Computed properties of V4P2O (P-6m2)

The formula and the starting structure were drawn at random, so another structure may well be more stable.

PBEsol: plane-wave DFT (ABINIT), gave the structure
PET-OMat-S: machine-learned potential, relaxed for itself

Computing times, on virtual CPUs of a shared server
Method | k-points | One run
PBEsol (ABINIT) | 11×11×4 | 5.3 min on 16 CPUs
r2SCAN (Quantum ESPRESSO) | 11×11×4 | not given
PET-OMat-S | n/a | under 1 s on 1 CPU
One run is the wall time to compute the 7-atom cell from scratch, at fixed geometry with those k-points, plus any analysis of its bands, orbitals and charges, which differs between methods.

A machine-learned potential finds that this structure, once disturbed, distorts and gains at least 56 meV per atom. The density of states is a broadened average over interpolated bands, and can be 20% or more from the value at the Fermi level itself.

The crystal is hexagonal (P-6m2). Its primitive cell in POSCAR format:
V4P2O
1.0
3.4944 0 0
-1.7472 3.0262 0
0 0 8.3781
O P V
1 2 4
Direct
0.6667 0.3333 0.5
0.3333 0.6667 0.8401
0.3333 0.6667 0.1599
0 0 0
0.6667 0.3333 0.7256
0.3333 0.6667 0.5
0.6667 0.3333 0.2744

Property | PBEsol | PET-OMat-S
Volume per atom (Å³) | 12.66 | 14.53
Bulk modulus (GPa) | n/a | 101
Density of states at E_F (states/eV per atom) | 1.16 | n/a

It has no band gap in PBEsol, and the states at the Fermi level are mainly V d.

At 0 K, PET-OMat-S finds it unstable, with imaginary vibration in a supercell of 28 atoms (down to 128i cm⁻¹).